Relaxed structures: P6222 NbSi2(10-11) on P6/mmm TiB2(10-11)

3 cells of NbSi2(10-11) on 9 of TiB2(10-11), with [11-2-3] along [10-1-2]; the film is strained by +2.2% and −0.8% in the plane and −0.2% along its normal. The learned potential PET-MAD placed the film on the substrate, for up to three pairs of terminations. DFT then relaxed up to 6 Å on each side of the interface, with the rest of the substrate held and the rest of the film rigid, and the same atoms of each slab alone.

The interface (108 B, 36 Nb, 72 Si and 54 Ti atoms), relaxed in r2SCAN+rVV10:
270
Lattice="0 8.302 0 -13.6189 -4.151 0 0 0 38.4" pbc="T T F"
B -13.617 -2.385 6.631
B -10.591 -2.385 6.631
B -12.104 1.766 6.631
B -9.077 1.766 6.631
B -6.051 1.766 6.631
B -3.024 1.766 6.631
B -7.564 5.917 6.631
B -4.538 5.917 6.631
B -1.511 5.918 6.631
Ti -10.592 0.076 6.934
Ti -7.565 0.076 6.934
Ti -4.539 0.076 6.934
Ti -1.512 0.076 6.934
Ti -12.105 4.227 6.934
Ti -9.079 4.227 6.934
Ti -6.052 4.227 6.934
Ti -3.026 4.227 6.934
Ti 0.001 4.227 6.934
B -12.104 -1.758 7.093
B -9.078 -1.758 7.093
B -6.051 -1.758 7.093
B -13.617 2.393 7.093
B -10.591 2.393 7.093
B -7.564 2.393 7.093
B -4.538 2.393 7.093
B -1.512 2.393 7.093
B -3.025 6.544 7.093
B -12.105 -0.671 8.572
B -9.079 -0.671 8.572
B -6.052 -0.671 8.572
B -3.026 -0.671 8.572
B -10.592 3.48 8.572
B -7.565 3.48 8.572
B -4.539 3.48 8.572
B -1.513 3.48 8.572
B 0.001 7.631 8.572
Ti -10.592 -2.464 8.937
Ti -12.105 1.687 8.937
Ti -9.079 1.687 8.937
Ti -6.053 1.687 8.937
Ti -3.026 1.687 8.937
Ti 0 1.687 8.937
Ti -7.566 5.838 8.937
Ti -4.539 5.838 8.937
Ti -1.513 5.838 8.937
B -10.593 -0.111 9.242
B -7.566 -0.111 9.242
B -4.54 -0.111 9.242
B -1.514 -0.111 9.242
B -12.106 4.04 9.242
B -9.08 4.04 9.242
B -6.053 4.041 9.242
B -3.027 4.04 9.242
B 0 4.04 9.242
B -12.105 -3.169 10.616
B -10.592 0.982 10.616
B -7.566 0.982 10.616
B -4.539 0.982 10.616
B -1.513 0.982 10.616
B -9.079 5.133 10.616
B -6.053 5.133 10.616
B -3.026 5.133 10.616
B 0 5.133 10.616
Ti -12.106 -0.814 10.939
Ti -9.079 -0.814 10.939
Ti -6.053 -0.814 10.939
Ti -3.026 -0.814 10.939
Ti -10.592 3.337 10.939
Ti -7.566 3.337 10.939
Ti -4.54 3.337 10.939
Ti -1.513 3.337 10.939
Ti 0 7.488 10.939
B -10.592 -2.613 11.278
B -12.106 1.538 11.278
B -9.079 1.538 11.278
B -6.053 1.538 11.278
B -3.026 1.538 11.278
B 0 1.538 11.278
B -7.566 5.689 11.278
B -4.54 5.689 11.278
B -1.513 5.689 11.278
B -10.592 -1.51 12.633
B -7.566 -1.51 12.633
B -12.106 2.641 12.633
B -9.079 2.641 12.633
B -6.053 2.641 12.633
B -3.026 2.641 12.633
B 0 2.641 12.633
B -4.54 6.792 12.633
B -1.513 6.792 12.633
Ti -12.105 -3.305 12.961
Ti -10.598 0.839 12.974
Ti -7.568 0.838 12.96
Ti -4.536 0.839 12.971
Ti -1.519 0.842 12.964
Ti -9.072 4.997 12.976
Ti -6.055 4.991 12.988
Ti -3.028 4.992 12.977
Ti 0.001 4.995 12.971
B -12.104 -0.951 13.305
B -9.081 -0.96 13.307
B -6.055 -0.963 13.301
B -10.596 3.201 13.292
B -7.563 3.203 13.307
B -4.54 3.2 13.301
B -1.515 3.201 13.305
B -3.027 7.343 13.303
B -0.003 7.348 13.292
B -6.057 0.132 14.642
B -0.006 0.152 14.634
B -10.592 4.308 14.64
B -12.108 0.139 14.689
B -9.087 0.132 14.666
B -3.03 0.125 14.666
B -7.568 4.287 14.705
B -4.541 4.295 14.674
B -1.509 4.307 14.672
Ti -10.597 -1.659 15.047
Ti -7.573 -1.668 15.05
Ti -13.614 -1.645 14.988
Ti -12.114 2.495 15.004
Ti -9.085 2.487 14.963
Ti -6.044 2.482 14.992
Ti -3.032 2.491 15.025
Ti -4.549 6.643 15.035
Ti -1.509 6.648 15.022
B -12.118 -3.425 15.299
B -7.574 0.693 15.299
B -4.537 0.673 15.338
B -1.523 0.688 15.313
B -13.612 0.709 15.359
B -10.602 0.688 15.357
B -6.055 4.835 15.392
B -9.085 4.855 15.374
B -3.027 4.865 15.351
B -1.519 1.817 16.636
B -12.116 -2.333 16.741
B -4.528 1.718 16.738
B -10.605 1.822 16.724
B -7.549 1.781 16.668
B -9.093 -2.378 16.82
B -13.601 1.816 16.766
B -6.047 5.944 16.805
B -3.038 5.959 16.781
Ti -13.617 -4.103 16.907
Ti -6.135 -0.041 16.919
Ti -10.679 4.114 16.871
Ti -9.07 0.005 17.01
Ti -2.963 -0.034 17.024
Ti -4.496 4.12 16.952
Ti -1.546 4.13 16.967
Ti -12.092 0.029 17.07
B -9.051 2.353 17.132
Ti -7.593 4.096 17.085
B -13.599 -1.705 17.289
B -6.04 2.258 17.312
B -3.041 2.332 17.438
B -1.512 6.468 17.412
B -10.616 -1.806 17.451
B -7.591 -1.829 17.548
B -12.112 2.371 17.469
B -4.538 6.539 17.452
Si -1.261 1.763 18.698
Si -5.732 3.402 18.977
Si -9.957 4.787 19.012
Si -5.906 -1.671 19.096
Nb -4.949 0.88 19.14
Nb -9.857 2.165 19.136
Si -10.463 -0.395 19.167
Si -1.43 5.2 19.253
Nb -0.571 7.57 19.335
Nb -12.278 -2.273 19.376
Nb -3.141 3.335 19.72
Nb -7.638 4.82 19.942
Nb -7.951 -0.336 20.172
Nb -12.495 1.092 20.283
Si -7.271 2.155 20.279
Si -11.759 3.608 20.321
Nb -3.425 6.637 20.288
Si -2.609 0.772 20.394
Si -0.603 3.333 20.77
Si -9.755 -2.066 20.878
Si -5.138 4.813 20.889
Si -0.192 0.896 21.428
Si -5.51 -0.214 21.487
Si -10.07 1.142 21.519
Si -4.775 2.275 21.459
Si -9.33 3.629 21.462
Si -1.02 6.663 21.595
Si -7.236 -2.018 22.129
Si -11.797 -0.668 22.114
Si -2.695 4.849 22.098
Nb -11.313 -3.231 22.627
Si -2.958 -0.265 22.636
Si -7.474 1.102 22.576
Nb -2.213 2.298 22.614
Si -12.028 2.498 22.595
Nb -6.782 3.667 22.624
Nb -9.301 -0.668 23.22
Nb -0.218 4.825 23.221
Nb -4.76 6.237 23.221
Si -13.309 -1.83 23.825
Nb -5.039 1.183 23.808
Nb -9.576 2.571 23.807
Si -4.23 3.712 23.83
Si -8.788 5.104 23.835
Nb -0.499 8.109 23.814
Si -6.824 -0.686 24.328
Si -11.364 0.698 24.328
Si -2.284 6.233 24.328
Si -10.938 -1.791 24.934
Si -1.859 3.743 24.934
Si -6.399 5.127 24.934
Si -2.596 1.246 25.006
Si -7.136 2.63 25.006
Si -11.676 4.013 25.006
Si -4.325 -0.594 25.605
Si -8.864 0.79 25.605
Si -13.404 2.174 25.605
Nb -8.396 -1.763 26.132
Nb -12.936 -0.379 26.132
Si -0.023 1.21 26.112
Si -4.563 2.594 26.112
Si -9.103 3.978 26.112
Nb -3.857 5.156 26.132
Nb -6.39 0.789 26.718
Nb -10.929 2.173 26.718
Nb -1.85 7.707 26.718
Nb -11.207 -2.873 27.286
Si -5.852 -1.733 27.305
Si -10.392 -0.35 27.305
Nb -2.128 2.662 27.286
Nb -6.668 4.045 27.286
Si -1.313 5.185 27.305
Si -3.885 0.812 27.822
Si -8.425 2.196 27.822
Si -12.964 3.579 27.822
Si -8.027 -0.308 28.438
Si -12.567 1.075 28.438
Si -3.488 6.61 28.438
Si -13.317 -1.414 28.519
Si -4.237 4.12 28.519
Si -8.777 5.504 28.519
Si -1.431 0.898 29.126
Si -5.97 2.282 29.126
Si -10.51 3.665 29.126
Nb -5.486 -0.283 29.515
Nb -10.025 1.1 29.515
Nb -0.946 6.635 29.515
Si -10.759 -1.428 29.642
Si -1.68 4.106 29.642
Si -6.219 5.49 29.642
Nb -12.576 -3.288 30.213
Nb -3.496 2.247 30.213
Nb -8.036 3.631 30.213
Nb -8.278 -1.366 30.781
Si -2.963 -0.238 30.809
Nb -12.818 0.018 30.781
Si -7.503 1.145 30.809
Si -12.042 2.529 30.809
Nb -3.739 5.552 30.781
Si -0.989 2.269 31.238
Si -5.528 3.652 31.238
Si -10.068 5.036 31.238
Si -5.191 0.926 31.847
Si -9.731 2.31 31.847
Si -0.651 7.844 31.847
Si -5.811 -1.465 31.866
Si -10.351 -0.082 31.866
Si -1.271 5.453 31.866

The strained slab of P6222 NbSi2(10-11) alone (36 Nb and 72 Si atoms), relaxed in r2SCAN+rVV10:
108
Lattice="0 8.302 0 -13.6189 -4.151 0 0 0 26.88" pbc="T T F"
Si -1.084 1.945 6.888
Si -5.624 3.329 6.888
Si -10.163 4.713 6.888
Si -5.992 -1.693 7.388
Si -10.531 -0.309 7.388
Nb -5.169 0.756 7.359
Nb -9.709 2.139 7.359
Si -1.452 5.226 7.388
Nb -0.63 7.674 7.359
Nb -12.252 -2.208 7.924
Nb -3.172 3.327 7.924
Nb -7.712 4.711 7.924
Si -2.67 0.782 8.314
Si -7.21 2.165 8.314
Si -11.75 3.549 8.314
Nb -8.005 -0.302 8.477
Nb -12.545 1.082 8.477
Nb -3.466 6.616 8.477
Si -9.754 -2.185 8.89
Si -0.674 3.349 8.89
Si -5.214 4.733 8.89
Si -0.299 0.842 9.558
Si -4.839 2.225 9.558
Si -9.379 3.609 9.558
Si -5.569 -0.245 9.676
Si -10.109 1.139 9.676
Si -1.03 6.673 9.676
Si -7.277 -2.088 10.224
Si -11.816 -0.705 10.224
Si -2.737 4.83 10.224
Nb -11.352 -3.254 10.722
Si -2.974 -0.28 10.721
Si -7.513 1.104 10.721
Nb -2.273 2.281 10.722
Si -12.053 2.488 10.721
Nb -6.813 3.664 10.722
Nb -9.322 -0.709 11.353
Nb -0.243 4.825 11.353
Nb -4.783 6.209 11.353
Si -13.352 -1.845 11.949
Nb -5.064 1.17 11.941
Nb -9.603 2.553 11.941
Si -4.272 3.69 11.949
Si -8.812 5.074 11.949
Nb -0.524 8.088 11.941
Si -6.853 -0.707 12.452
Si -11.392 0.677 12.452
Si -2.313 6.211 12.452
Si -10.967 -1.813 13.058
Si -2.625 1.225 13.13
Si -7.165 2.608 13.13
Si -1.888 3.722 13.058
Si -11.704 3.992 13.13
Si -6.427 5.106 13.058
Si -4.353 -0.615 13.729
Si -8.893 0.769 13.729
Si -13.432 2.152 13.729
Si -0.052 1.189 14.235
Si -4.592 2.573 14.235
Si -9.131 3.956 14.235
Nb -8.425 -1.784 14.256
Nb -12.965 -0.4 14.256
Nb -3.885 5.134 14.256
Nb -6.418 0.767 14.842
Nb -10.958 2.151 14.842
Nb -1.879 7.686 14.842
Nb -11.236 -2.895 15.41
Si -5.881 -1.755 15.429
Si -10.421 -0.371 15.429
Nb -2.157 2.64 15.41
Nb -6.696 4.024 15.41
Si -1.341 5.163 15.429
Si -3.914 0.791 15.946
Si -8.453 2.174 15.946
Si -12.993 3.558 15.946
Si -13.345 -1.436 16.643
Si -8.056 -0.33 16.562
Si -12.595 1.054 16.562
Si -4.266 4.099 16.643
Si -8.806 5.482 16.643
Si -3.516 6.588 16.562
Si -1.459 0.877 17.25
Si -5.999 2.26 17.25
Si -10.538 3.644 17.25
Nb -5.514 -0.305 17.639
Nb -10.054 1.079 17.639
Nb -0.975 6.614 17.639
Si -10.788 -1.45 17.766
Si -1.708 4.085 17.766
Si -6.248 5.469 17.766
Nb -12.604 -3.309 18.337
Nb -3.525 2.226 18.337
Nb -8.065 3.609 18.337
Nb -8.307 -1.388 18.905
Si -2.992 -0.26 18.933
Nb -12.847 -0.004 18.905
Si -7.531 1.124 18.933
Si -12.071 2.508 18.933
Nb -3.767 5.531 18.905
Si -1.017 2.247 19.361
Si -5.557 3.631 19.361
Si -10.096 5.015 19.361
Si -5.84 -1.487 19.99
Si -10.379 -0.103 19.99
Si -5.22 0.905 19.971
Si -9.759 2.288 19.971
Si -1.3 5.431 19.99
Si -0.68 7.823 19.971

The interface (108 B, 36 Nb, 72 Si and 54 Ti atoms), relaxed in r2SCAN+rVV10:
270
Lattice="0 8.302 0 -13.6189 -4.151 0 0 0 40.32" pbc="T T F"
B -13.617 -2.385 7.446
B -10.591 -2.385 7.446
B -12.104 1.766 7.446
B -9.077 1.766 7.446
B -6.051 1.766 7.446
B -3.024 1.766 7.446
B -7.564 5.917 7.446
B -4.538 5.917 7.446
B -1.511 5.918 7.446
Ti -10.592 0.076 7.748
Ti -7.565 0.076 7.748
Ti -4.539 0.076 7.748
Ti -1.512 0.076 7.748
Ti -12.105 4.227 7.748
Ti -9.079 4.227 7.748
Ti -6.052 4.227 7.748
Ti -3.026 4.227 7.748
Ti 0.001 4.227 7.748
B -12.104 -1.758 7.908
B -9.078 -1.758 7.908
B -6.051 -1.758 7.908
B -13.617 2.393 7.908
B -10.591 2.393 7.908
B -7.564 2.393 7.908
B -4.538 2.393 7.908
B -1.512 2.393 7.908
B -3.025 6.544 7.908
B -12.105 -0.671 9.387
B -9.079 -0.671 9.387
B -6.052 -0.671 9.387
B -3.026 -0.671 9.387
B -10.592 3.48 9.387
B -7.565 3.48 9.387
B -4.539 3.48 9.387
B -1.513 3.48 9.387
B 0.001 7.631 9.387
Ti -10.592 -2.464 9.752
Ti -12.105 1.687 9.752
Ti -9.079 1.687 9.752
Ti -6.053 1.687 9.752
Ti -3.026 1.687 9.752
Ti 0 1.687 9.752
Ti -7.566 5.838 9.752
Ti -4.539 5.838 9.752
Ti -1.513 5.838 9.752
B -10.593 -0.111 10.057
B -7.566 -0.111 10.057
B -4.54 -0.111 10.057
B -1.514 -0.111 10.057
B -12.106 4.04 10.057
B -9.08 4.04 10.057
B -6.053 4.041 10.057
B -3.027 4.04 10.057
B 0 4.04 10.057
B -12.105 -3.169 11.431
B -10.592 0.982 11.431
B -7.566 0.982 11.431
B -4.539 0.982 11.431
B -1.513 0.982 11.431
B -9.079 5.133 11.431
B -6.053 5.133 11.431
B -3.026 5.133 11.431
B 0 5.133 11.431
Ti -12.106 -0.814 11.754
Ti -9.079 -0.814 11.754
Ti -6.053 -0.814 11.754
Ti -3.026 -0.814 11.754
Ti -10.592 3.337 11.754
Ti -7.566 3.337 11.754
Ti -4.54 3.337 11.754
Ti -1.513 3.337 11.754
Ti 0 7.488 11.754
B -10.592 -2.613 12.092
B -12.106 1.538 12.092
B -9.079 1.538 12.092
B -6.053 1.538 12.092
B -3.026 1.538 12.092
B 0 1.538 12.092
B -7.566 5.689 12.092
B -4.54 5.689 12.092
B -1.513 5.689 12.092
B -10.592 -1.51 13.447
B -7.566 -1.51 13.447
B -12.106 2.641 13.447
B -9.079 2.641 13.447
B -6.053 2.641 13.447
B -3.026 2.641 13.447
B 0 2.641 13.447
B -4.54 6.792 13.447
B -1.513 6.792 13.447
Ti -12.11 -3.313 13.788
Ti -10.597 0.832 13.777
Ti -7.559 0.835 13.775
Ti -4.537 0.842 13.788
Ti -1.512 0.837 13.79
Ti -9.083 4.992 13.785
Ti -6.053 4.995 13.787
Ti -3.025 4.997 13.79
Ti -0.004 4.994 13.796
B -12.109 -0.958 14.117
B -9.078 -0.958 14.109
B -6.051 -0.956 14.12
B -10.597 3.193 14.109
B -7.563 3.205 14.104
B -4.538 3.207 14.118
B -1.512 3.206 14.12
B -3.024 7.344 14.131
B -0.008 7.338 14.127
B -12.113 0.137 15.485
B -9.074 0.132 15.469
B -6.051 0.137 15.484
B -3.024 0.13 15.509
B -0.017 0.119 15.496
B -10.595 4.279 15.474
B -7.569 4.303 15.47
B -4.535 4.309 15.497
B -1.514 4.306 15.508
Ti -10.596 -1.675 15.828
Ti -7.572 -1.649 15.833
Ti -12.112 2.473 15.842
Ti -9.072 2.49 15.767
Ti -6.055 2.508 15.808
Ti -3.017 2.495 15.797
Ti -0.004 2.475 15.822
Ti -4.533 6.655 15.845
Ti -1.523 6.643 15.896
B -12.121 -3.493 16.125
B -10.59 0.674 16.122
B -7.551 0.697 16.126
B -4.542 0.689 16.14
B -6.05 4.867 16.143
B -13.613 0.716 16.193
B -1.523 0.681 16.188
B -9.087 4.849 16.167
B -3.036 4.878 16.191
B -12.122 -2.364 17.433
B -4.544 1.828 17.41
B -10.58 1.754 17.486
B -7.544 1.792 17.479
B -1.502 1.803 17.548
B -6.075 6.012 17.486
B -9.098 -2.388 17.615
B -3.074 5.967 17.645
B -13.606 1.784 17.67
Ti -12.07 -0.019 17.802
Ti -9.081 0 17.785
Ti -10.605 4.09 17.788
Ti -7.531 4.196 17.751
Ti -1.496 4.162 17.8
Ti -6.091 0.027 17.868
Ti -3.065 0.032 17.932
Ti -4.561 4.169 17.851
Ti -0.045 8.261 17.879
B -9.06 2.299 17.96
B -2.971 2.465 18.048
B -13.613 -1.782 18.123
B -10.635 -1.868 18.234
B -7.61 -1.735 18.224
B -6.065 2.398 18.209
B -4.594 6.559 18.237
B -12.051 2.276 18.256
B -1.551 6.468 18.353
Si -12.323 -2.77 19.437
Si -4.304 1.969 19.385
Si -8.725 3.193 19.613
Si -6.22 5.973 19.637
Si -10.554 -0.489 19.879
Si -11.279 2.918 20.073
Si -1.716 -0.395 20.194
Nb -1.142 2.208 20.176
Si -1.538 4.782 20.178
Si -6.487 1.152 20.409
Nb -5.901 3.599 20.43
Nb -10.059 5.216 20.436
Nb -3.677 6.168 20.539
Nb -8.109 -0.721 20.816
Nb -12.636 0.802 20.866
Si -3.267 3.682 21.479
Si -12.131 -1.689 21.61
Nb -3.901 1.145 21.611
Nb -13.029 4.07 21.559
Si -7.664 5.131 21.657
Nb -8.421 2.554 21.841
Si -5.644 -0.735 21.934
Si -10.203 0.744 22.031
Si -1.135 6.309 22.003
Si -0.69 3.767 22.607
Si -5.213 5.132 22.595
Si -9.747 -1.709 22.685
Si -1.473 1.292 22.674
Si -10.54 4.063 22.744
Si -5.993 2.616 22.803
Si -12.231 2.212 23.265
Si -3.155 -0.599 23.352
Si -7.66 0.746 23.392
Si -12.483 -2.895 23.843
Si -3.395 2.615 23.824
Nb -2.683 5.165 23.816
Nb -7.184 -1.733 23.851
Nb -11.765 -0.326 23.858
Si -7.948 4.04 23.922
Nb -5.195 0.794 24.448
Nb -0.676 7.751 24.414
Nb -9.771 2.186 24.45
Nb -10.033 -2.841 25.023
Si -9.227 -0.311 25.046
Nb -0.953 2.694 25.023
Nb -5.493 4.078 25.023
Si -0.148 5.224 25.046
Si -4.688 6.607 25.046
Si -2.74 0.819 25.547
Si -7.279 2.203 25.547
Si -11.819 3.586 25.547
Si -12.131 -1.4 26.226
Si -6.854 -0.287 26.153
Si -11.394 1.097 26.153
Si -3.052 4.135 26.226
Si -7.591 5.518 26.226
Si -2.314 6.632 26.153
Si -0.24 0.911 26.825
Si -4.78 2.295 26.825
Si -9.319 3.679 26.825
Si -9.558 -1.436 27.331
Si -0.479 4.099 27.331
Si -5.018 5.483 27.331
Nb -4.312 -0.258 27.352
Nb -8.852 1.126 27.352
Nb -13.391 2.51 27.352
Nb -11.384 -3.24 27.928
Nb -2.304 2.295 27.928
Nb -6.844 3.679 27.928
Nb -7.122 -1.4 28.512
Si -1.76 -0.201 28.483
Nb -11.662 -0.016 28.512
Si -6.3 1.183 28.483
Si -10.84 2.566 28.483
Nb -2.582 5.519 28.512
Si -13.453 -1.854 29.075
Si -4.374 3.681 29.075
Si -8.914 5.064 29.075
Si -3.943 1.202 29.632
Si -8.482 2.585 29.632
Si -13.022 3.969 29.632
Si -4.679 -1.317 29.71
Si -9.219 0.066 29.71
Si -0.14 5.601 29.71
Si -10.949 -1.783 30.392
Si -1.869 3.751 30.392
Si -6.409 5.135 30.392
Si -6.649 0.037 30.629
Si -11.188 1.42 30.629
Si -2.109 6.955 30.629
Nb -1.442 1.176 30.819
Nb -5.982 2.56 30.819
Nb -10.522 3.944 30.819
Nb -8.455 -1.717 31.445
Nb -12.994 -0.334 31.445
Nb -3.915 5.201 31.445
Si -12.63 -2.911 31.897
Nb -4.19 0.103 31.922
Nb -8.73 1.487 31.922
Si -3.551 2.624 31.897
Nb -13.27 2.87 31.922
Si -8.091 4.008 31.897
Si -10.537 -0.455 32.519
Si -1.458 5.08 32.519
Si -5.998 6.464 32.519
Si -6.588 0.48 32.943
Si -11.127 1.864 32.943
Si -2.048 7.399 32.943

The strained slab of P6222 NbSi2(10-11) alone (36 Nb and 72 Si atoms), relaxed in r2SCAN+rVV10:
108
Lattice="0 8.302 0 -13.6189 -4.151 0 0 0 26.88" pbc="T T F"
Si -12.437 -2.378 6.624
Si -3.358 3.156 6.624
Si -7.898 4.54 6.624
Si -10.699 -0.665 7.163
Si -1.62 4.87 7.163
Si -6.159 6.254 7.163
Si -1.99 -0.215 7.708
Si -6.53 1.169 7.708
Nb -1.12 2.261 7.66
Si -11.069 2.552 7.708
Nb -5.66 3.645 7.66
Nb -10.2 5.029 7.66
Nb -8.238 -0.731 8.195
Nb -12.777 0.653 8.195
Nb -3.698 6.187 8.196
Nb -3.991 1.224 8.775
Nb -8.531 2.608 8.775
Nb -13.07 3.991 8.775
Si -12.239 -1.814 8.925
Si -3.159 3.72 8.924
Si -7.699 5.104 8.924
Si -5.732 -0.66 9.242
Si -10.272 0.724 9.242
Si -1.193 6.258 9.242
Si -9.873 -1.801 9.89
Si -0.794 3.734 9.89
Si -5.333 5.118 9.89
Si -1.546 1.238 9.996
Si -6.085 2.622 9.996
Si -10.625 4.006 9.996
Si -3.26 -0.595 10.535
Si -7.8 0.789 10.535
Si -12.339 2.172 10.535
Si -12.585 -2.954 11.116
Nb -7.307 -1.747 11.097
Nb -11.846 -0.363 11.097
Si -3.505 2.581 11.116
Si -8.045 3.965 11.116
Nb -2.767 5.172 11.097
Nb -5.311 0.785 11.687
Nb -9.851 2.169 11.687
Nb -0.772 7.704 11.687
Nb -10.128 -2.873 12.275
Si -9.322 -0.343 12.297
Nb -1.048 2.662 12.275
Nb -5.588 4.046 12.275
Si -0.243 5.192 12.297
Si -4.783 6.575 12.297
Si -2.835 0.787 12.798
Si -7.374 2.171 12.798
Si -11.914 3.554 12.798
Si -6.949 -0.319 13.405
Si -11.489 1.065 13.405
Si -2.409 6.6 13.405
Si -12.226 -1.432 13.477
Si -3.147 4.103 13.477
Si -7.686 5.486 13.477
Si -0.335 0.879 14.076
Si -4.875 2.263 14.076
Si -9.415 3.647 14.076
Si -9.653 -1.468 14.582
Nb -4.407 -0.29 14.603
Nb -8.947 1.094 14.603
Nb -13.486 2.478 14.603
Si -0.574 4.067 14.582
Si -5.113 5.451 14.582
Nb -11.479 -3.272 15.18
Nb -2.4 2.263 15.18
Nb -6.939 3.647 15.18
Si -1.855 -0.233 15.734
Si -6.395 1.151 15.734
Si -10.935 2.534 15.734
Nb -7.217 -1.432 15.764
Nb -11.757 -0.048 15.764
Nb -2.677 5.487 15.764
Si -13.548 -1.886 16.326
Si -4.469 3.649 16.326
Si -9.009 5.032 16.326
Si -4.038 1.17 16.884
Si -8.577 2.553 16.884
Si -13.117 3.937 16.884
Si -4.774 -1.349 16.961
Si -9.314 0.034 16.961
Si -0.234 5.569 16.961
Si -11.044 -1.815 17.644
Si -1.964 3.719 17.644
Si -6.504 5.103 17.644
Si -6.744 0.005 17.88
Si -11.283 1.388 17.88
Si -2.204 6.923 17.88
Nb -1.538 1.144 18.07
Nb -6.077 2.528 18.07
Nb -10.617 3.911 18.07
Nb -8.55 -1.749 18.697
Nb -13.089 -0.366 18.697
Nb -4.01 5.169 18.697
Si -12.725 -2.943 19.148
Si -3.646 2.592 19.148
Si -8.185 3.975 19.148
Nb -4.285 0.071 19.174
Nb -8.825 1.455 19.174
Nb -13.365 2.838 19.174
Si -10.632 -0.487 19.77
Si -1.553 5.048 19.77
Si -6.093 6.432 19.77
Si -6.683 0.448 20.194
Si -11.222 1.832 20.194
Si -2.143 7.367 20.194
